Relaxed structures: Fm-3m MgO(100) on P-4m2 HgCdTe2(001) [zincblende (100)]

5 cells of MgO(100) on 2 of HgCdTe2(001), with [031] along [110]; the film is strained by −1.5% and −1.5% in the plane and +1.1% along its normal. The learned potential PET-MAD placed the film on the substrate, for up to three pairs of terminations. DFT then relaxed up to 6 Å on each side of the interface, with the rest of the substrate held and the rest of the film rigid, and the same atoms of each slab alone.

The strained slab of Fm-3m MgO(100) alone (45 Mg and 45 O atoms), relaxed in r2SCAN+rVV10:
90
Lattice="4.6089 4.6089 0 -4.6089 4.6089 0 0 0 30.24" pbc="T T F"
O 0.363 1.459 6.622
O 1.285 4.225 6.622
O -1.481 5.147 6.621
O 2.207 6.99 6.621
O -0.559 7.912 6.621
Mg 2.206 2.381 6.66
Mg -0.559 3.303 6.66
Mg -3.324 4.225 6.66
Mg 3.128 5.147 6.66
Mg 0.363 6.068 6.66
Mg 0.363 1.46 8.761
O 2.207 2.381 8.767
O -0.559 3.303 8.767
O -3.324 4.225 8.767
Mg 1.285 4.225 8.761
Mg -1.481 5.147 8.761
O 3.128 5.147 8.767
O 0.363 6.068 8.767
Mg 2.207 6.99 8.761
Mg -0.559 7.912 8.761
O 0.363 1.459 10.885
Mg 2.207 2.381 10.885
Mg -0.559 3.303 10.885
Mg -3.324 4.225 10.885
O 1.285 4.225 10.885
O -1.48 5.146 10.885
Mg 3.129 5.146 10.885
Mg 0.363 6.068 10.885
O 2.207 6.99 10.885
O -0.559 7.912 10.885
Mg 0.363 1.459 13.005
O 2.207 2.381 13.005
O -0.558 3.303 13.005
O -3.324 4.225 13.005
Mg 1.285 4.225 13.005
Mg -1.48 5.146 13.005
O 3.129 5.146 13.005
O 0.363 6.068 13.005
Mg 2.207 6.99 13.005
Mg -0.559 7.912 13.005
O 0.363 1.459 15.12
Mg 2.207 2.381 15.12
Mg -0.558 3.303 15.12
Mg -3.324 4.225 15.12
O 1.285 4.225 15.12
O -1.48 5.146 15.12
Mg 3.129 5.146 15.12
Mg 0.363 6.068 15.12
O 2.207 6.99 15.12
O -0.559 7.912 15.12
Mg 0.363 1.459 17.235
O 2.207 2.381 17.235
O -0.558 3.303 17.235
O -3.324 4.225 17.235
Mg 1.285 4.225 17.235
Mg -1.48 5.146 17.235
O 3.129 5.146 17.235
O 0.363 6.068 17.235
Mg 2.207 6.99 17.235
Mg -0.559 7.912 17.235
O 0.362 1.459 19.334
O 1.284 4.225 19.334
O -1.482 5.147 19.334
O 2.205 6.99 19.334
O -0.56 7.912 19.334
Mg 2.206 2.381 19.353
Mg -0.56 3.303 19.353
Mg -3.325 4.225 19.353
Mg 3.127 5.147 19.353
Mg 0.362 6.068 19.353
O 2.204 2.381 21.445
O -0.561 3.303 21.445
O -3.326 4.225 21.445
O 3.126 5.147 21.445
O 0.361 6.069 21.445
Mg 0.361 1.46 21.464
Mg 1.283 4.225 21.464
Mg -1.482 5.147 21.464
Mg 2.205 6.991 21.464
Mg -0.56 7.912 21.464
O 0.361 1.46 23.583
Mg 2.205 2.382 23.571
Mg -0.56 3.304 23.571
Mg -3.326 4.226 23.571
O 1.283 4.226 23.583
O -1.482 5.147 23.583
Mg 3.127 5.147 23.571
Mg 0.361 6.069 23.571
O 2.205 6.991 23.583
O -0.561 7.913 23.583
